Relaxed structures: Im-3m Fe(100) on F-43m GaN(100)

5 cells of Fe(100) on 4 of GaN(100), with [012] along [01-1]; the film is strained by −0.4% and −0.4% in the plane and +0.4% along its normal. The learned potential PET-MAD placed the film on the substrate, for up to three pairs of terminations. DFT then relaxed up to 6 Å on each side of the interface, with the rest of the substrate held and the rest of the film rigid, and the same atoms of each slab alone.

The interface (Fe45Ga36N36), relaxed in r2SCAN+rVV10:
117
Lattice="0 6.359 0 -6.359 0 0 0 0 46.08" pbc="T T F"
N -0.064 1.591 6.597
N -3.243 4.771 6.597
Ga -6.354 0.264 7.808
Ga -6.354 2.916 7.813
Ga -3.174 3.443 7.808
Ga -3.174 6.096 7.813
N -4.769 0.005 8.915
N -4.768 3.177 8.916
N -1.59 3.185 8.915
N -1.588 6.356 8.916
Ga -1.607 1.59 10.048
Ga -4.786 4.77 10.048
Ga -4.752 1.591 10.053
Ga -1.572 4.77 10.053
N -3.179 1.59 11.17
N -0.001 1.59 11.155
N -6.358 4.77 11.17
N -3.18 4.77 11.155
Ga -3.179 0 12.29
Ga 0 0 12.29
Ga -3.179 3.179 12.29
Ga 0 3.179 12.29
N -4.769 0 13.414
N -1.59 0 13.414
N -4.769 3.179 13.414
N -1.59 3.179 13.414
Ga -4.769 1.59 14.538
Ga -1.59 1.59 14.538
Ga -4.769 4.769 14.538
Ga -1.59 4.769 14.538
N -3.179 1.59 15.662
N 0 1.59 15.662
N -3.179 4.769 15.662
N 0 4.769 15.662
Ga -3.179 0 16.786
Ga 0 0 16.786
Ga -3.179 3.179 16.786
Ga 0 3.179 16.786
N -4.769 0 17.91
N -1.59 0 17.91
N -4.769 3.179 17.91
N -1.59 3.179 17.91
Ga -4.769 1.59 19.034
Ga -1.59 1.59 19.034
Ga -4.769 4.769 19.034
Ga -1.59 4.769 19.034
N -3.179 1.59 20.159
N 0 1.59 20.159
N -3.179 4.769 20.159
N 0 4.769 20.159
Ga -3.17 0.004 21.283
Ga -0.004 0.005 21.276
Ga -6.353 3.175 21.276
Ga -3.187 3.176 21.283
N -4.77 0.007 22.387
N -1.582 0.013 22.411
N -4.774 3.167 22.412
N -1.586 3.173 22.387
Ga -4.786 1.564 23.54
Ga -1.568 1.616 23.539
Ga -4.792 4.789 23.504
Ga -1.563 4.751 23.504
N -6.357 4.77 24.644
N -3.177 4.77 24.573
N -6.357 1.591 24.693
N -3.177 1.591 24.664
Ga -3.405 3.22 25.707
Ga -2.948 6.32 25.706
Ga -6.022 3.204 25.816
Ga -0.331 6.337 25.816
N -2.451 3.389 27.422
N -3.895 6.156 27.424
Fe -4.551 4.104 27.853
Fe -1.796 5.44 27.852
Fe -5.637 0.305 28.038
Fe -0.711 2.879 28.038
Fe -3.172 1.593 28.063
Fe -1.229 0.929 29.44
Fe -5.116 2.261 29.44
Fe -6.351 4.775 29.447
Fe -2.582 3.521 29.488
Fe -3.761 6.027 29.488
Fe -5.702 0.325 30.885
Fe -3.172 1.594 30.881
Fe -0.641 2.864 30.884
Fe -4.453 4.14 30.881
Fe -1.891 5.407 30.881
Fe -1.259 0.954 32.318
Fe -5.084 2.235 32.318
Fe -2.541 3.503 32.316
Fe -6.351 4.774 32.319
Fe -3.802 6.046 32.316
Fe -5.715 0.323 33.745
Fe -3.171 1.595 33.745
Fe -0.628 2.866 33.745
Fe -4.443 4.138 33.745
Fe -1.9 5.41 33.745
Fe -1.264 0.959 35.179
Fe -5.079 2.23 35.179
Fe -2.535 3.502 35.179
Fe -6.351 4.774 35.179
Fe -3.807 6.046 35.179
Fe -5.715 0.323 36.612
Fe -3.171 1.595 36.612
Fe -0.628 2.866 36.612
Fe -4.443 4.138 36.612
Fe -1.9 5.41 36.612
Fe -1.264 0.959 38.046
Fe -5.079 2.23 38.046
Fe -2.535 3.502 38.046
Fe -6.351 4.774 38.046
Fe -3.807 6.046 38.046
Fe -5.715 0.323 39.48
Fe -3.171 1.595 39.48
Fe -0.628 2.866 39.48
Fe -4.443 4.138 39.48
Fe -1.9 5.41 39.48

The strained slab of Im-3m Fe(100) alone (Fe45), relaxed in r2SCAN+rVV10:
45
Lattice="0 6.359 0 -6.359 0 0 0 0 25.6" pbc="T T F"
Fe -5.712 0.324 7.106
Fe -3.168 1.596 7.106
Fe -0.625 2.868 7.106
Fe -4.44 4.139 7.106
Fe -1.896 5.411 7.106
Fe -1.261 0.96 8.472
Fe -5.076 2.232 8.472
Fe -2.532 3.504 8.472
Fe -6.348 4.776 8.472
Fe -3.804 6.048 8.472
Fe -5.712 0.325 9.93
Fe -3.168 1.596 9.93
Fe -0.625 2.868 9.93
Fe -4.44 4.14 9.93
Fe -1.896 5.412 9.93
Fe -1.261 0.96 11.37
Fe -5.076 2.232 11.37
Fe -2.532 3.504 11.37
Fe -6.348 4.776 11.37
Fe -3.804 6.048 11.37
Fe -5.712 0.325 12.8
Fe -3.168 1.596 12.8
Fe -0.625 2.868 12.8
Fe -4.44 4.14 12.8
Fe -1.896 5.412 12.8
Fe -1.261 0.96 14.234
Fe -5.076 2.232 14.234
Fe -2.532 3.504 14.234
Fe -6.348 4.776 14.234
Fe -3.804 6.048 14.234
Fe -5.712 0.325 15.667
Fe -3.168 1.596 15.667
Fe -0.625 2.868 15.667
Fe -4.44 4.14 15.667
Fe -1.896 5.412 15.667
Fe -1.261 0.96 17.101
Fe -5.076 2.232 17.101
Fe -2.532 3.504 17.101
Fe -6.348 4.776 17.101
Fe -3.804 6.048 17.101
Fe -5.712 0.325 18.534
Fe -3.168 1.596 18.534
Fe -0.625 2.868 18.534
Fe -4.44 4.14 18.534
Fe -1.896 5.412 18.534
